Relaxed crystal structures

Ag2AuGe (Pmmn), relaxed in r2SCAN:
{"group": "Pmmn", "origin": 2, "cell": {"a": 4.69, "b": 5.798, "c": 5.141}, "sites": [["Au", "2a", 0.25, 0.25, 0.1549], ["Ag", "4e", 0.25, 0.0014, 0.6555], ["Ge", "2b", 0.25, 0.75, 0.1474]]}

PdAg4Au7 (P3m1), relaxed in r2SCAN:
{"group": "P3m1", "cell": {"a": 5.782, "c": 7.13}, "sites": [["Au", "1a", 0, 0, 0], ["Au", "3d", 0.4992, 0.5008, 0.0122], ["Pd", "1b", "1/3", "2/3", 0.3416], ["Ag", "3d", 0.8334, 0.1666, 0.3384], ["Ag", "1c", "2/3", "1/3", 0.6755], ["Au", "3d", 0.1676, 0.8324, 0.6649]]}

PdAg4Au7 (P-3m1), relaxed in r2SCAN:
{"group": "P-3m1", "cell": {"a": 5.779, "c": 14.251}, "sites": [["Au", "2d", "1/3", "2/3", 0.0827], ["Au", "6i", 0.8342, 0.1658, 0.0852], ["Pd", "2c", 0, 0, 0.251], ["Au", "6i", 0.4999, 0.5001, 0.2526], ["Ag", "2d", "2/3", "1/3", 0.4186], ["Ag", "6i", 0.1655, 0.8345, 0.4167]]}

PdAg4Au7 (P2/m), relaxed in r2SCAN:
{"group": "P2/m", "cell": {"a": 5.012, "b": 2.9, "c": 28.368, "beta": 90.13}, "sites": [["Au", "2m", 0.1705, 0, 0.0412], ["Au", "2n", 0.6662, 0.5, 0.0432], ["Pd", "2m", 0.5035, 0, 0.1244], ["Au", "2n", 0.0046, 0.5, 0.1246], ["Ag", "2m", 0.8402, 0, 0.2066], ["Au", "2n", 0.344, 0.5, 0.2058], ["Ag", "2m", 0.1746, 0, 0.2895], ["Au", "2n", 0.6741, 0.5, 0.2903], ["Ag", "2m", 0.5044, 0, 0.374], ["Au", "2n", 0.0051, 0.5, 0.3739], ["Ag", "2m", 0.835, 0, 0.458], ["Au", "2n", 0.3349, 0.5, 0.458]]}

AgAu2 (P2/m), no spin, relaxed in r2SCAN:
{"group": "P2/m", "cell": {"a": 5.054, "b": 2.9, "c": 28.524, "beta": 90.77}, "sites": [["Au", "2m", 0.1684, 0, 0.0416], ["Au", "2n", 0.668, 0.5, 0.0421], ["Au", "2m", 0.5045, 0, 0.1259], ["Au", "2n", 0.004, 0.5, 0.126], ["Ag", "2m", 0.8383, 0, 0.2092], ["Au", "2n", 0.3379, 0.5, 0.2095], ["Ag", "2m", 0.1711, 0, 0.292], ["Au", "2n", 0.6715, 0.5, 0.2924], ["Ag", "2m", 0.5029, 0, 0.3754], ["Au", "2n", 0.0034, 0.5, 0.3753], ["Ag", "2m", 0.8345, 0, 0.4584], ["Au", "2n", 0.3345, 0.5, 0.4585]]}

PdAg4Au7 (P-3m1), relaxed in r2SCAN:
{"group": "P-3m1", "cell": {"a": 5.788, "c": 21.309}, "sites": [["Au", "2d", "1/3", "2/3", 0.0557], ["Au", "6i", 0.8341, 0.1659, 0.0567], ["Pd", "2c", 0, 0, 0.1674], ["Au", "6i", 0.4997, 0.5003, 0.1683], ["Au", "2d", "2/3", "1/3", 0.2793], ["Ag", "6i", 0.1656, 0.8344, 0.2782], ["Au", "2d", "1/3", "2/3", 0.3885], ["Ag", "6i", 0.8343, 0.1657, 0.3893], ["Pd", "1b", 0, 0, 0.5], ["Au", "3f", 0.5, 0, 0.5]]}

PdPt2Ag12Au21 (P-3m1), relaxed in r2SCAN:
{"group": "P-3m1", "cell": {"a": 5.788, "c": 21.318}, "sites": [["Au", "2d", "1/3", "2/3", 0.0541], ["Au", "6i", 0.8342, 0.1658, 0.0569], ["Pt", "2c", 0, 0, 0.1675], ["Au", "6i", 0.4996, 0.5004, 0.1684], ["Au", "2d", "2/3", "1/3", 0.2802], ["Ag", "6i", 0.1654, 0.8346, 0.2783], ["Au", "2d", "1/3", "2/3", 0.3881], ["Ag", "6i", 0.8343, 0.1657, 0.3895], ["Pd", "1b", 0, 0, 0.5], ["Au", "3f", 0.5, 0, 0.5]]}

PdPt2Cu3Ag12Au18 (P-3m1), relaxed in r2SCAN:
{"group": "P-3m1", "cell": {"a": 5.752, "c": 21.034}, "sites": [["Au", "2d", "1/3", "2/3", 0.0551], ["Au", "6i", 0.8341, 0.1659, 0.0583], ["Pt", "2c", 0, 0, 0.1712], ["Au", "6i", 0.4994, 0.5006, 0.172], ["Au", "2d", "2/3", "1/3", 0.2853], ["Ag", "6i", 0.1662, 0.8338, 0.2845], ["Au", "2d", "1/3", "2/3", 0.402], ["Ag", "6i", 0.8318, 0.1682, 0.3966], ["Pd", "1b", 0, 0, 0.5], ["Cu", "3f", 0.5, 0, 0.5]]}

PdPt2Ag12Au21 (P-1), relaxed in r2SCAN:
{"group": "P-1", "cell": {"a": 14.978, "b": 5.803, "c": 7.681, "alpha": 101.38, "beta": 108.7, "gamma": 90.17}, "sites": [["Pd", "1a", 0, 0, 0], ["Pt", "2i", 0.3332, 0.0002, -0.0001], ["Au", "1c", 0, 0.5, 0], ["Au", "2i", 0.3341, 0.5003, 0], ["Ag", "2i", 0.0001, 0.8338, 0.3334], ["Ag", "2i", 0.3334, 0.8333, 0.3337], ["Ag", "2i", 0.6667, 0.8335, 0.3335], ["Ag", "2i", 0.166, 0.4168, 0.6652], ["Ag", "2i", 0.4993, 0.4168, 0.6653], ["Ag", "2i", 0.8333, 0.4166, 0.6663], ["Au", "2i", 0.0007, 0.668, 0.6673], ["Au", "2i", 0.3336, 0.668, 0.6656], ["Au", "2i", 0.6674, 0.6678, 0.6663], ["Au", "2i", 0.1644, 0.0822, 0.3331], ["Au", "2i", 0.4977, 0.082, 0.3333], ["Au", "2i", 0.8315, 0.0817, 0.3328], ["Au", "2i", 0.1665, 0.2486, -0.0004], ["Au", "2i", 0.4998, 0.2474, -0.0003], ["Au", "2i", 0.833, 0.2477, -0.0006]]}

PdPt2Ag12Au21 (Pmmm), relaxed in r2SCAN:
{"group": "Pmmm", "cell": {"a": 4.083, "b": 4.073, "c": 37.174}, "sites": [["Ag", "1a", 0, 0, 0], ["Ag", "1f", 0.5, 0.5, 0], ["Pt", "2s", 0.5, 0, 0.0544], ["Au", "2r", 0, 0.5, 0.0545], ["Ag", "2q", 0, 0, 0.1086], ["Ag", "2t", 0.5, 0.5, 0.1088], ["Au", "2s", 0.5, 0, 0.1645], ["Au", "2r", 0, 0.5, 0.1648], ["Ag", "2q", 0, 0, 0.2209], ["Au", "2t", 0.5, 0.5, 0.2212], ["Au", "2s", 0.5, 0, 0.2773], ["Au", "2r", 0, 0.5, 0.2773], ["Ag", "2q", 0, 0, 0.3336], ["Au", "2t", 0.5, 0.5, 0.3336], ["Au", "2s", 0.5, 0, 0.3898], ["Au", "2r", 0, 0.5, 0.3897], ["Ag", "2q", 0, 0, 0.4458], ["Au", "2t", 0.5, 0.5, 0.446], ["Pd", "1d", 0.5, 0, 0.5], ["Au", "1g", 0, 0.5, 0.5]]}
